Relaxed point defects in Ga2GeO5 (Pnnm)

Each is one defect in a periodic cell, named by the atoms that it adds and removes. Nearby atoms may have rearranged, and its site needn't be the most stable one. Unless it was free, the lattice is the bulk crystal's, which may come from another functional.

One interstitial Li atom (Ga16Ge8LiO40, charge +1), loosely relaxed in r2SCAN:
65
Lattice="8.1202 0 5.8425 -8.1202 0 5.8425 0 -8.2859 5.8425" pbc="T T T"
Ga -0.02 -0.021 1.444
Ge -2.112 -2.063 3.019
O -0.599 -1.12 2.965
O -3.258 -0.78 3.49
O -2.185 -3.202 4.382
O 1.854 -0.924 4.431
O 0.785 -3.336 5.549
Li -2.588 -0.554 5.562
Ga 1.064 -5.293 5.83
O -4.648 -2.952 5.819
O 3.486 -2.977 5.82
Ge 1.976 -2.066 5.784
O -0.716 -1.126 5.822
O 0.556 -7.124 5.867
Ge -1.991 -6.216 5.935
Ga -1.061 -3.043 5.887
O -0.804 -4.939 6.198
O -1.923 -7.362 7.295
O 2.161 -5.056 7.339
Ga -4.094 -4.092 7.336
Ga 4.033 -4.088 7.344
O -2.321 -2.913 7.318
O 5.794 -2.92 7.337
O -6.369 -1.15 7.294
O 1.739 -1.147 7.282
Ga 0.021 -0.056 7.286
O 3.233 -7.489 8.468
Ge 2.071 -6.188 8.7
Ga -3.002 -7.101 8.805
O 0.544 -7.112 8.75
Ga 5.095 -7.126 8.81
O -3.495 -5.278 8.758
O 4.628 -5.277 8.759
O -4.659 -2.979 8.784
O 3.487 -2.95 8.78
Ga -5.153 -1.141 8.757
O -0.591 -1.126 8.798
Ga 2.968 -1.134 8.783
Ge -2.105 -2.067 8.863
O -3.286 -0.782 9.096
Ga 0.053 -8.251 10.248
O -5.846 -5.305 10.202
O 2.274 -5.287 10.21
Ga -4.073 -4.162 10.198
Ga 4.046 -4.167 10.206
O -2.173 -3.215 10.211
O -1.85 -7.135 10.331
O 6.328 -7.113 10.262
O 1.864 -0.909 10.275
O 0.774 -3.358 11.359
Ge 1.922 -2.059 11.626
O 0.527 -7.125 11.709
Ga 1.062 -5.28 11.682
O 4.623 -5.265 11.726
O -3.502 -5.243 11.727
Ga -1.084 -2.97 11.731
O -0.576 -1.144 11.685
Ge -1.978 -6.146 11.806
O -0.794 -4.901 12.11
O -2.029 -7.419 13.055
O 2.181 -5.086 13.176
O 3.271 -7.517 14.306
Ge 2.089 -6.217 14.538
O 0.558 -7.13 14.572
Ga -0.017 -8.232 16.104

One interstitial H atom (Ga16Ge8HO40, charge +1), loosely relaxed in r2SCAN:
65
Lattice="8.1202 0 5.8425 -8.1202 0 5.8425 0 -8.2859 5.8425" pbc="T T T"
Ga -0.062 -0.061 1.492
O -3.243 -0.804 2.916
O -0.554 -1.201 2.953
O -2.221 -3.145 4.366
O 1.844 -1.008 4.403
O 0.82 -7.174 5.845
Ga 1.092 -5.16 5.842
O -0.774 -5.004 5.845
O 0.795 -3.279 5.842
O -4.611 -2.994 5.842
Ga -1.075 -2.976 5.843
O 3.497 -2.992 5.842
Ge 2.013 -2.014 5.842
O -0.631 -1.126 5.844
O -6.261 -0.985 7.244
O -1.814 -7.255 7.27
O 2.213 -5.175 7.333
Ga -4.081 -4.148 7.342
Ga 4.067 -4.139 7.339
O -2.222 -3.144 7.32
O 5.899 -3.107 7.327
O 1.845 -1.008 7.281
O 3.245 -7.469 8.744
O 0.539 -7.148 8.745
Ge -2.087 -2.113 8.747
O -0.554 -1.2 8.734
O -4.875 -7.47 8.785
Ga -2.997 -7.129 8.768
Ga 5.124 -7.129 8.763
Ge -6.07 -6.193 8.757
Ge 2.049 -6.193 8.772
O -3.467 -5.283 8.757
O 4.655 -5.283 8.771
O -4.659 -2.993 8.76
O 3.461 -2.994 8.767
Ge 6.034 -2.115 8.782
Ga -5.119 -1.144 8.765
Ga 3.001 -1.145 8.762
O -3.244 -0.803 8.774
O -1.847 -7.252 10.25
O -5.908 -5.173 10.196
O 2.189 -5.163 10.196
Ga -4.052 -4.138 10.189
Ga 4.04 -4.149 10.186
O -2.221 -3.107 10.2
Ga -0.054 -0.064 10.195
Ga -0.015 -8.282 10.271
O 6.31 -7.255 10.259
O 1.854 -0.995 10.277
H -6.399 -7.576 11.711
O 0.595 -7.142 11.686
Ge -2.006 -6.234 11.687
Ge 6.09 -6.228 11.685
O -3.525 -5.305 11.686
Ga 1.042 -5.295 11.686
O 4.585 -5.312 11.686
O -0.823 -4.947 11.685
O 0.793 -3.32 11.691
Ga -1.076 -2.99 11.686
Ge 2 -2.068 11.685
O -0.597 -1.103 11.686
Ga -0.014 -8.282 13.102
O -1.847 -7.252 13.123
O 2.191 -5.165 13.175
O 0.54 -7.148 14.626

One interstitial H atom (Ga16Ge8HO40, charge -1), loosely relaxed in r2SCAN:
65
Lattice="8.1202 0 5.8425 -8.1202 0 5.8425 0 -8.2859 5.8425" pbc="T T T"
O -0.57 -1.15 2.899
O -2.319 -2.955 4.376
O 1.737 -1.177 4.385
O -0.798 -4.93 5.481
O 0.557 -7.138 5.843
Ga -1.082 -2.985 5.821
Ga 1.063 -5.295 5.874
O -4.689 -3.031 5.882
O 3.45 -2.898 5.881
Ge 1.908 -2.027 5.925
O -0.567 -1.148 5.87
O 0.774 -3.353 6.197
Ga 0.021 -8.282 7.277
O -1.758 -7.113 7.279
O 2.285 -5.307 7.327
Ga -4.101 -4.2 7.331
Ga 4.045 -4.118 7.334
O -2.17 -3.236 7.335
O -6.248 -0.978 7.282
O 1.874 -0.926 7.314
O 5.933 -3.208 7.372
O -3.247 -0.8 8.39
O 4.855 -0.789 8.411
O -4.643 -2.98 8.743
Ge -2.073 -2.076 8.677
Ge 6.028 -2.061 8.707
O -0.555 -1.158 8.745
O 0.635 -7.17 8.764
Ga -2.954 -7.137 8.754
Ge 2.142 -6.218 8.84
O -3.554 -5.311 8.778
O 4.567 -5.318 8.774
O 3.463 -2.986 8.777
Ga -5.125 -1.143 8.783
Ga 2.994 -1.14 8.807
Ge -5.971 -6.208 8.864
O 3.298 -7.523 9.117
O -4.816 -7.509 9.151
O -1.749 -7.307 10.165
O -5.956 -5.054 10.214
O 2.135 -5.096 10.213
Ga 4.007 -4.132 10.205
Ga -4.078 -4.043 10.203
O -2.284 -2.974 10.184
Ga -0.008 -8.282 10.253
O 6.223 -7.392 10.279
O 1.768 -1.19 10.261
Ga 0.011 -0.069 10.275
O -0.925 -5.1 11.49
Ge 6.164 -6.225 11.608
O 0.717 -7.219 11.669
Ge -2.277 -6.441 11.693
Ga 0.958 -5.371 11.712
O 4.641 -5.292 11.656
O -3.457 -5.045 11.654
Ga -1.119 -3.154 11.674
O -0.525 -1.228 11.712
Ge 1.891 -2.115 11.762
H -3.527 -7.407 11.878
O 0.749 -3.437 11.977
Ga 0.03 -8.214 13.144
O 2.257 -5.324 13.176
O -1.572 -7.046 13.274
Ga -2.947 -7.154 14.572
O 0.657 -7.183 14.697

One interstitial H atom (Ga16Ge8HO40, atomic moments summing to 0.5 μB), loosely relaxed in r2SCAN:
65
Lattice="8.1202 0 5.8425 -8.1202 0 5.8425 0 -8.2859 5.8425" pbc="T T T"
O -0.585 -1.137 2.9
O -2.294 -2.958 4.373
O 1.764 -1.184 4.42
Ga 0 -0.042 4.421
O -0.783 -4.925 5.486
O 0.568 -7.128 5.839
Ga -1.062 -2.999 5.832
Ga 1.079 -5.292 5.88
O -4.644 -3.009 5.889
O 3.475 -3.006 5.889
Ge -6.16 -2.073 5.939
Ge 1.957 -2.072 5.94
O -0.555 -1.161 5.87
O 0.797 -3.365 6.225
Ga 0.005 -8.246 7.286
O -1.756 -7.103 7.287
O 2.308 -5.33 7.337
Ga -4.049 -4.186 7.342
Ga 4.072 -4.184 7.342
O -2.164 -3.219 7.342
O 5.955 -3.219 7.343
O -6.235 -0.93 7.296
O 1.895 -0.923 7.291
O -3.266 -0.783 8.415
O 4.854 -0.779 8.413
Ga -2.984 -7.138 8.748
Ga 5.134 -7.14 8.745
Ge -2.101 -2.071 8.693
Ge 6.015 -2.071 8.695
O -0.583 -1.137 8.741
O 0.591 -7.15 8.808
O -3.49 -5.302 8.79
O 4.628 -5.303 8.789
O -4.619 -2.985 8.759
O 3.507 -2.983 8.762
Ga -5.128 -1.15 8.804
Ga 2.994 -1.148 8.803
Ge -6.012 -6.215 8.859
Ge 2.111 -6.217 8.857
O -4.847 -7.503 9.135
O 3.273 -7.506 9.141
O -5.946 -5.065 10.209
O 2.173 -5.066 10.207
Ga -4.059 -4.101 10.207
Ga 4.061 -4.104 10.208
O -2.294 -2.958 10.214
O -1.877 -7.357 10.255
O 6.234 -7.363 10.258
O 1.762 -1.186 10.261
Ga -0.004 -0.042 10.265
O -0.785 -4.924 11.332
Ge -1.948 -6.215 11.612
Ge 6.174 -6.214 11.609
O 0.567 -7.126 11.681
O -3.463 -5.274 11.661
Ga 1.077 -5.289 11.721
O 4.654 -5.281 11.661
Ga -1.063 -2.998 11.675
O -0.561 -1.16 11.711
H -4.158 -8.015 11.806
O 0.797 -3.362 12.063
Ga 0.012 -8.244 13.129
O -1.748 -7.098 13.135
O 2.306 -5.329 13.181
O 0.591 -7.15 14.653

One interstitial O atom (Ga16Ge8O41), relaxed in r2SCAN with the lattice free:
65
Lattice="-8.1129 0.0514 -5.861 8.113 -0.0515 -5.861 0.0526 -8.3415 5.861" pbc="T T T"
O -0.6 -1.093 -8.824
O -2.153 -3.057 -7.352
O 1.702 -0.926 -7.412
O 0.675 -7.191 -5.865
Ge -1.933 -6.228 -5.865
Ga 1.172 -5.326 -5.865
O -0.716 -4.975 -5.865
O 3.634 -3.378 -5.865
O 0.934 -3.328 -5.865
O -4.591 -2.99 -5.865
Ga -0.987 -3.036 -5.865
Ge -6.078 -2.026 -5.865
O 3.538 -1.953 -5.865
Ge 1.715 -1.767 -5.865
O -0.393 -1.178 -5.865
Ga 0.063 -8.327 -4.452
O -1.802 -7.259 -4.454
O 2.287 -5.261 -4.35
Ga -4.015 -4.13 -4.374
O -2.153 -3.057 -4.378
O -6.225 -1.029 -4.431
Ga 4.167 -4.302 -4.313
O 5.974 -3.175 -4.349
O 1.702 -0.926 -4.318
Ga -2.944 -7.179 -2.961
O 0.583 -7.129 -2.974
O -3.357 -5.308 -2.988
O 3.524 -3.068 -2.951
Ga 2.993 -1.209 -2.97
O 4.857 -0.853 -2.95
O 3.299 -7.538 -2.929
Ga 5.169 -7.23 -2.908
Ge 2.116 -6.268 -2.927
Ge -5.997 -6.217 -2.942
O 4.756 -5.359 -2.881
O -4.589 -3.017 -2.918
Ge -2.067 -2.071 -2.922
Ge 6.046 -2.123 -2.947
Ga -5.12 -1.157 -2.899
O -0.6 -1.093 -2.906
O -3.255 -0.801 -2.919
Ga -3.946 -4.251 -1.556
Ga 0.006 -8.261 -1.488
O -5.826 -5.21 -1.519
O 2.256 -5.249 -1.498
Ga 4.098 -4.181 -1.495
O -2.139 -3.124 -1.52
O -1.801 -7.315 -1.44
O 6.311 -7.31 -1.415
O 1.887 -1.081 -1.438
O 0.581 -7.158 -0.004
Ge -1.92 -6.296 -0.004
O -3.45 -5.454 -0.004
Ga 1.097 -5.316 -0.004
O 4.7 -5.309 -0.004
O -0.785 -4.981 -0.004
O 0.848 -3.351 -0.004
Ga -1.024 -2.993 -0.004
O -0.573 -1.136 -0.004
O -1.801 -7.315 1.431
Ga 0.006 -8.261 1.48
O 2.256 -5.249 1.49
O 3.299 -7.538 2.921
O 0.583 -7.129 2.966
Ga 0.063 -8.327 4.443

Fe in place of one Ge atom (FeGa16Ge7O40, charge -2, atomic moments summing to 3.9 μB), loosely relaxed in r2SCAN:
64
Lattice="8.1202 0 5.8425 -8.1202 0 5.8425 0 -8.2859 5.8425" pbc="T T T"
Ga -0.033 -0.02 1.432
O -0.598 -1.148 2.932
Ga 2.953 -1.132 2.946
Ge -2.111 -2.083 3.01
O -3.286 -0.796 3.267
O 1.841 -0.749 4.331
O -2.203 -3.215 4.378
Ga 0.079 -0.012 4.404
O 0.688 -3.505 5.17
Fe 1.901 -2.112 5.726
O 0.536 -7.1 5.843
Ga 1.049 -5.248 5.777
O 3.535 -3.15 5.815
O -4.64 -2.994 5.816
Ga -1.007 -3.027 5.84
O -0.559 -1.179 5.834
Ge -1.972 -6.204 5.953
O -0.829 -4.939 6.38
O -1.937 -7.401 7.266
O 2.133 -5.058 7.317
Ga -4.021 -4.076 7.345
Ga 4.051 -4.14 7.302
O 5.87 -2.992 7.345
O -2.293 -2.914 7.306
O -6.362 -1.158 7.279
Ga 0.103 -0.113 7.288
O 1.75 -1.085 7.362
O 3.27 -7.469 8.333
Ge 2.068 -6.22 8.65
O 0.519 -7.086 8.689
O -3.407 -5.262 8.747
O 4.648 -5.286 8.75
Ga 2.973 -1.146 8.719
Ga -2.977 -7.13 8.814
Ga 5.118 -7.126 8.768
O -4.592 -2.966 8.783
O 3.495 -2.995 8.779
Ge -2.132 -2.053 8.844
O -0.605 -1.13 8.83
O -3.294 -0.756 9.138
O -1.738 -7.166 10.239
O -5.738 -5.405 10.223
O 2.28 -5.335 10.182
Ga -4.032 -4.217 10.236
Ga 4.067 -4.168 10.187
O -2.128 -3.208 10.187
O 6.333 -7.075 10.261
O 1.91 -0.891 10.273
O 0.808 -3.336 11.34
Ge 1.976 -2.045 11.611
O 0.487 -7.097 11.716
O -3.418 -5.416 11.725
Ga 1.081 -5.284 11.66
O 4.62 -5.28 11.719
Ga -1.062 -2.985 11.709
O -0.585 -1.137 11.669
Ge -1.87 -6.285 11.774
O -0.772 -4.914 12.01
O -1.855 -7.391 13.157
O 2.175 -5.061 13.177
O 3.307 -7.463 14.269
Ge 2.104 -6.214 14.531
O 0.568 -7.107 14.59
Ga -0.016 -8.224 16.093

Fe in place of one Ge atom (FeGa16Ge7O40, atomic moments summing to 3.8 μB), loosely relaxed in r2SCAN:
64
Lattice="8.1202 0 5.8425 -8.1202 0 5.8425 0 -8.2859 5.8425" pbc="T T T"
Ga -0.006 -0.051 1.435
Ge -2.122 -2.068 2.999
O -0.603 -1.13 2.966
O -3.263 -0.773 3.34
O -2.177 -3.224 4.351
O 1.844 -0.867 4.362
O 0.757 -3.48 5.198
Ga 1.099 -5.317 5.789
Ga -1.076 -3.075 5.847
O -4.654 -3.018 5.808
O 3.29 -3.028 5.827
Fe 1.721 -2.1 5.792
O 0.535 -7.123 5.851
Ge -1.93 -6.222 5.934
O -0.288 -1.308 5.867
O -0.765 -4.93 6.284
O -1.887 -7.375 7.281
O 2.147 -5.047 7.325
Ga -4.047 -4.096 7.334
Ga 4.009 -4.087 7.325
O -2.295 -2.92 7.307
O 5.785 -2.928 7.308
O -6.373 -1.189 7.277
O 1.796 -1.133 7.326
Ga 0.062 -0.03 7.306
O 3.27 -7.495 8.342
O 0.574 -7.114 8.699
Ge 2.112 -6.213 8.667
O 4.609 -5.302 8.736
Ga -2.965 -7.128 8.804
Ga 5.128 -7.139 8.775
O -3.471 -5.285 8.756
O -4.603 -2.969 8.774
O 3.51 -2.975 8.794
Ge -2.123 -2.055 8.847
Ga -5.157 -1.136 8.764
O -0.593 -1.127 8.799
Ga 3.011 -1.133 8.753
O -3.281 -0.761 9.138
Ga 0.1 -8.244 10.224
O 6.37 -7.08 10.238
O -5.751 -5.396 10.214
O 2.303 -5.343 10.202
Ga -4.088 -4.166 10.203
Ga 4.064 -4.193 10.195
O -2.198 -3.194 10.209
O -1.74 -7.119 10.266
O 1.896 -0.91 10.26
O 0.785 -3.359 11.302
Ge 1.953 -2.073 11.601
O 0.542 -7.124 11.708
Ga 1.071 -5.279 11.661
O 4.683 -5.263 11.721
O -3.456 -5.245 11.724
Ga -1.08 -2.994 11.711
O -0.568 -1.159 11.669
Ge -1.946 -6.212 11.775
O -0.789 -4.915 12.071
O -1.878 -7.39 13.108
O 2.178 -5.059 13.17
O 3.309 -7.496 14.219
Ge 2.14 -6.22 14.51
O 0.609 -7.132 14.588
Ga 0.008 -8.252 16.094

Fe in place of one Ge atom (FeGa16Ge7O40, charge +2, atomic moments summing to 1.9 μB), loosely relaxed in r2SCAN:
64
Lattice="8.1202 0 5.8425 -8.1202 0 5.8425 0 -8.2859 5.8425" pbc="T T T"
Ga 0.018 -0.008 1.439
O -0.553 -1.153 2.933
O -2.264 -3.006 4.364
O 1.847 -1.228 4.433
O -0.701 -4.925 5.598
O 0.592 -7.191 5.826
Ge -1.906 -6.227 5.784
Ga -1.098 -3.034 5.826
O -0.306 -1.245 5.848
Ga 1.143 -5.42 5.856
O -4.638 -3.02 5.875
O 3.297 -2.869 5.888
Fe 1.803 -1.997 5.919
O 0.872 -3.37 6.174
O -1.745 -7.148 7.285
O 2.286 -5.315 7.343
Ga -4.056 -4.203 7.32
O -2.156 -3.211 7.341
O 5.907 -3.213 7.321
O -6.239 -0.959 7.278
O 1.951 -0.98 7.252
Ga 4.032 -4.166 7.372
O -3.225 -0.777 8.388
O 4.89 -0.807 8.492
Ga -2.99 -7.147 8.714
O -4.642 -2.987 8.736
Ge -2.081 -2.08 8.699
Ge 6.056 -2.102 8.697
Ga -5.059 -1.153 8.712
O -0.563 -1.138 8.702
O 0.581 -7.154 8.798
Ga 5.122 -7.146 8.776
Ge -6.018 -6.213 8.806
O -3.489 -5.307 8.777
O 4.582 -5.333 8.783
O 3.482 -3.008 8.774
Ga 3.057 -1.171 8.849
Ge 2.107 -6.23 8.86
O -4.86 -7.518 9.024
O 3.253 -7.547 9.135
Ga -0.134 -8.213 10.242
O 6.284 -7.327 10.239
O -5.931 -5.089 10.189
O 2.183 -5.096 10.214
Ga -4.092 -4.099 10.158
Ga 4.04 -4.144 10.219
O -2.351 -2.947 10.219
O 1.782 -1.182 10.246
Ga 0.022 -0.07 10.246
O -1.939 -7.357 10.29
O -0.824 -4.927 11.324
Ge -2.034 -6.155 11.606
O 0.561 -7.138 11.678
Ga 1.053 -5.281 11.701
O 4.706 -5.281 11.66
O -3.54 -5.188 11.661
Ga -1.091 -3 11.658
O -0.566 -1.177 11.693
Ge 1.953 -2.101 11.758
O 0.774 -3.376 12.014
Ga -0.123 -8.147 13.134
O -1.816 -7.098 13.096
O 2.299 -5.31 13.147
O 0.585 -7.149 14.625

Fe in place of one Ge atom (FeGa16Ge7O40, charge -4, atomic moments summing to 3.9 μB), loosely relaxed in r2SCAN:
64
Lattice="8.1202 0 5.8425 -8.1202 0 5.8425 0 -8.2859 5.8425" pbc="T T T"
O -0.594 -1.154 2.853
Ga 2.967 -1.141 2.968
O 1.75 -1.063 4.33
O -2.309 -2.898 4.388
Ga 0.09 -0.122 4.39
O -0.818 -4.935 5.232
O 0.541 -7.094 5.835
Ga -0.998 -3.051 5.841
Ga 1.053 -5.25 5.923
O 3.522 -3.15 5.878
O -4.629 -2.98 5.875
Fe 1.844 -2.142 5.94
Ge -6.138 -2.028 5.924
O -0.538 -1.205 5.852
O 0.664 -3.544 6.602
Ga -0.023 -8.215 7.278
O -1.753 -7.062 7.272
O 2.416 -5.435 7.294
Ga -4.057 -4.179 7.338
Ga 4.1 -4.227 7.282
O -2.211 -3.237 7.292
O 5.997 -3.236 7.331
O -6.224 -0.858 7.263
O 1.849 -0.73 7.336
Ga 0.091 -0.013 7.279
O 4.828 -0.753 8.333
O -3.294 -0.798 8.382
Ga -2.998 -7.125 8.743
O -4.653 -2.995 8.746
O 3.524 -2.961 8.736
Ge -2.111 -2.087 8.655
Ge 5.983 -2.059 8.669
O -0.587 -1.17 8.733
Ga 2.948 -1.129 8.725
O 0.556 -7.092 8.791
O -3.457 -5.28 8.786
O 4.732 -5.259 8.779
Ge -6.055 -6.22 8.885
Ge 2.101 -6.206 8.85
O 3.311 -7.457 9.134
O -4.846 -7.472 9.22
O -1.859 -7.426 10.205
O 6.199 -7.424 10.24
O -5.986 -5.045 10.22
O 2.177 -5.03 10.194
Ga -4.071 -4.127 10.229
Ga 4.109 -4.059 10.181
O -2.28 -2.972 10.181
O 1.73 -1.158 10.236
Ga -0.035 -0.032 10.246
O -0.761 -4.9 11.285
Ge -1.839 -6.29 11.577
Ge 6.162 -6.205 11.552
O -3.395 -5.417 11.633
O 4.619 -5.287 11.639
Ga -1.064 -2.981 11.648
O 0.451 -7.082 11.65
Ga 1.083 -5.266 11.709
O -0.613 -1.131 11.703
O 0.806 -3.321 12.069
O -1.732 -7.172 13.122
O 2.296 -5.344 13.181
Ga -2.977 -7.127 14.547
O 0.509 -7.078 14.674

Fe in place of one Ge atom (FeGa16Ge7O40, charge -1, atomic moments summing to 4.8 μB), loosely relaxed in r2SCAN:
64
Lattice="8.1202 0 5.8425 -8.1202 0 5.8425 0 -8.2859 5.8425" pbc="T T T"
Ga -0.026 -0.031 1.434
O -0.595 -1.144 2.944
Ge -2.113 -2.076 3.004
O -3.283 -0.789 3.271
O 1.855 -0.837 4.338
O -2.186 -3.219 4.364
Ga 0.075 -0.003 4.407
O 0.74 -3.427 5.368
Fe 1.95 -2.066 5.749
Ga 1.051 -5.254 5.802
O 3.515 -3.084 5.807
O -4.642 -3.002 5.807
O -0.555 -1.168 5.832
O 0.542 -7.107 5.851
Ge -1.969 -6.214 5.941
Ga -1.044 -3.007 5.854
O -0.824 -4.934 6.299
O -1.919 -7.389 7.271
O 2.158 -5.06 7.32
Ga -4.039 -4.089 7.335
Ga 4.059 -4.124 7.304
O 5.851 -2.979 7.335
O -2.298 -2.935 7.317
O -6.363 -1.171 7.271
Ga 0.06 -0.085 7.289
O 1.723 -1.135 7.356
O 3.275 -7.482 8.349
O 0.555 -7.119 8.707
Ge 2.089 -6.219 8.655
O -3.45 -5.282 8.749
O 4.642 -5.294 8.745
Ga -5.15 -1.129 8.743
Ga 2.969 -1.146 8.732
Ga -2.981 -7.137 8.806
Ga 5.131 -7.131 8.772
O -4.598 -2.968 8.773
O 3.505 -2.99 8.771
Ge -2.127 -2.059 8.847
O -0.605 -1.13 8.822
O -3.285 -0.763 9.131
O -1.741 -7.14 10.241
O -5.789 -5.352 10.206
O 2.293 -5.333 10.182
Ga -4.04 -4.198 10.215
Ga 4.069 -4.179 10.187
O -2.152 -3.215 10.192
O 6.341 -7.094 10.257
O 1.899 -0.905 10.268
O 0.802 -3.354 11.325
Ge 1.965 -2.064 11.603
O 0.539 -7.116 11.704
O -3.439 -5.357 11.718
Ga 1.084 -5.291 11.655
O 4.626 -5.286 11.716
Ga -1.064 -2.997 11.705
O -0.573 -1.151 11.672
Ge -1.905 -6.256 11.766
O -0.776 -4.923 12.022
O -1.86 -7.379 13.137
O 2.174 -5.064 13.173
O 3.286 -7.482 14.264
Ge 2.102 -6.213 14.528
O 0.573 -7.123 14.586
Ga -0.008 -8.232 16.097

Fe in place of one Ge atom (FeGa16Ge7O40, charge +1, atomic moments summing to 2.9 μB), loosely relaxed in r2SCAN:
64
Lattice="8.1202 0 5.8425 -8.1202 0 5.8425 0 -8.2859 5.8425" pbc="T T T"
Ga 0.014 -0.052 1.438
Ge -2.105 -2.066 2.992
O -0.585 -1.126 2.978
O -3.253 -0.772 3.305
O -2.176 -3.209 4.347
O 1.871 -0.976 4.385
O 0.79 -3.423 5.26
Ga 1.114 -5.345 5.788
Ga -1.08 -3.064 5.841
O -4.638 -3.015 5.814
O 3.254 -2.928 5.813
Fe 1.724 -2.035 5.774
O 0.575 -7.147 5.856
Ge -1.925 -6.227 5.92
O -0.263 -1.283 5.858
O -0.737 -4.931 6.186
O -1.854 -7.346 7.291
O 2.165 -5.061 7.32
Ga -4.053 -4.125 7.321
Ga 4.006 -4.077 7.344
O -2.265 -2.959 7.309
O 5.781 -2.941 7.311
O -6.348 -1.171 7.279
O 1.799 -1.182 7.321
O 3.259 -7.509 8.467
O 0.586 -7.13 8.732
Ge 2.11 -6.199 8.69
O 4.612 -5.305 8.738
Ga -5.108 -1.17 8.722
Ga -2.976 -7.133 8.784
Ga 5.134 -7.144 8.796
O -3.48 -5.299 8.755
O -4.625 -2.997 8.757
O 3.49 -2.98 8.795
Ge -2.084 -2.077 8.835
O -0.569 -1.135 8.784
Ga 3.021 -1.138 8.774
O -3.255 -0.79 9.069
Ga -0.02 -8.185 10.233
O 6.37 -7.119 10.245
O -5.777 -5.356 10.197
O 2.289 -5.306 10.205
Ga -4.098 -4.158 10.179
Ga 4.063 -4.192 10.198
O -2.209 -3.191 10.213
O -1.776 -7.119 10.286
O 1.891 -0.93 10.263
O 0.78 -3.358 11.352
Ge 1.963 -2.082 11.611
O 0.584 -7.141 11.701
Ga 1.064 -5.274 11.665
O 4.689 -5.276 11.711
O -3.503 -5.203 11.719
Ga -1.086 -2.99 11.714
O -0.572 -1.158 11.68
Ge -2.001 -6.178 11.778
O -0.803 -4.925 12.037
O -1.893 -7.369 13.098
Ga 0.002 -8.271 13.152
O 2.185 -5.077 13.16
O 3.287 -7.511 14.233
Ge 2.128 -6.221 14.508
O 0.595 -7.128 14.589
Ga 0.022 -8.269 16.098

One interstitial F atom (FGa16Ge8O40, charge -1), loosely relaxed in r2SCAN:
65
Lattice="8.1202 0 5.8425 -8.1202 0 5.8425 0 -8.2859 5.8425" pbc="T T T"
O -0.595 -1.128 2.903
O -2.307 -2.967 4.362
O 1.728 -1.207 4.383
Ga -0.013 -0.012 4.417
O -0.804 -4.941 5.481
O 0.547 -7.145 5.835
Ga -1.08 -2.996 5.812
Ga 1.054 -5.306 5.871
O -4.665 -3.027 5.871
O 3.455 -2.935 5.873
Ge 1.917 -2.05 5.922
O -0.56 -1.152 5.873
O 0.772 -3.361 6.198
Ga 0 -8.276 7.271
O -1.78 -7.114 7.259
O 2.262 -5.301 7.335
Ga -4.083 -4.198 7.322
Ga 4.031 -4.15 7.325
O -2.168 -3.234 7.327
O -6.263 -0.975 7.29
O 1.894 -0.932 7.299
O 5.95 -3.216 7.353
O 4.854 -0.788 8.401
O -3.253 -0.834 8.458
O 4.569 -5.323 8.749
O -4.668 -3 8.733
Ge -2.055 -2.087 8.677
Ge 6.018 -2.07 8.693
O -0.542 -1.163 8.728
O 0.587 -7.153 8.774
Ga -2.964 -7.137 8.751
Ge 2.125 -6.237 8.836
O -3.534 -5.308 8.771
O 3.483 -2.984 8.763
Ga -5.132 -1.151 8.788
Ga 2.998 -1.14 8.81
Ge -5.969 -6.209 8.866
O -4.814 -7.508 9.146
O 3.265 -7.537 9.155
O 6.212 -7.374 10.2
O -5.949 -5.063 10.219
O 2.147 -5.088 10.194
Ga -4.07 -4.053 10.186
Ga 4.017 -4.144 10.187
O -2.273 -2.991 10.177
O -1.877 -7.351 10.27
O 1.767 -1.191 10.257
Ga -0.023 -0.055 10.26
O -0.858 -5.049 11.42
O 0.726 -7.205 11.644
Ge 6.149 -6.246 11.56
O 4.639 -5.294 11.641
O -3.422 -5.073 11.631
Ge -2.151 -6.332 11.72
Ga 1.011 -5.35 11.703
Ga -1.092 -3.102 11.661
O -0.567 -1.205 11.7
Ge 1.93 -2.098 11.763
O 0.774 -3.408 11.988
F -3.7 -7.344 12.402
Ga 0.066 -8.218 13.13
O 2.272 -5.331 13.174
O -1.484 -6.996 13.25
Ga -3.01 -7.184 14.418
O 0.672 -7.194 14.689

One interstitial F atom (FGa16Ge8O40, charge +1), loosely relaxed in r2SCAN:
65
Lattice="8.1202 0 5.8425 -8.1202 0 5.8425 0 -8.2859 5.8425" pbc="T T T"
Ga -0.01 -0.045 1.451
Ge -2.079 -2.133 3.004
O -0.542 -1.225 2.95
O -3.17 -0.791 3.35
O -2.149 -3.235 4.384
O 1.905 -0.94 4.41
Ga 0 -0.051 4.362
O 0.77 -3.445 5.422
Ge 1.909 -2.157 5.665
Ga 1.089 -5.372 5.777
O -4.623 -3.015 5.832
O 3.444 -3.044 5.786
O 0.603 -7.185 5.892
Ge -1.987 -6.252 5.949
Ga -1.053 -3.07 5.885
O -0.366 -1.205 5.899
O -0.781 -4.996 6.176
O -1.892 -7.388 7.307
O 2.179 -5.095 7.308
Ga -4.071 -4.146 7.344
Ga 4.04 -4.127 7.328
O -2.26 -3.026 7.327
O 5.813 -2.998 7.326
O -6.317 -1.131 7.308
F 1.868 -1.633 7.406
Ga -0.185 -0.024 7.417
O 3.267 -7.484 8.558
O 0.565 -7.156 8.735
Ge 2.073 -6.204 8.694
O -3.462 -5.333 8.747
O 4.688 -5.292 8.734
Ga -5.085 -1.152 8.74
Ga -2.976 -7.15 8.811
Ga 5.125 -7.13 8.81
O -4.624 -3.01 8.783
O 3.578 -2.985 8.808
Ge -2.099 -2.142 8.846
O -0.556 -1.22 8.841
Ga 3.133 -1.169 8.932
O -3.229 -0.804 8.957
O -5.829 -5.394 10.138
O 2.298 -5.208 10.145
Ga -4.122 -4.252 10.18
Ga 4.102 -4.206 10.2
O -2.192 -3.237 10.221
O -1.739 -7.163 10.28
O 6.285 -7.199 10.303
O 1.896 -0.952 10.282
O 0.621 -6.983 11.437
O 0.785 -3.277 11.405
Ga 1.122 -5.119 11.622
Ge -1.958 -6.186 11.737
O -3.496 -5.318 11.712
O 4.623 -5.314 11.723
Ga -1.094 -2.985 11.72
Ge 2.008 -2.049 11.664
O -0.623 -1.154 11.713
O -0.767 -4.922 11.985
O 1.437 -7.655 12.466
O -1.857 -7.328 13.11
O 2.167 -5.086 13.175
O 3.255 -7.592 14.318
Ge 2.024 -6.316 14.458
O 0.451 -7.108 14.724
Ga -0.043 -8.276 16.165
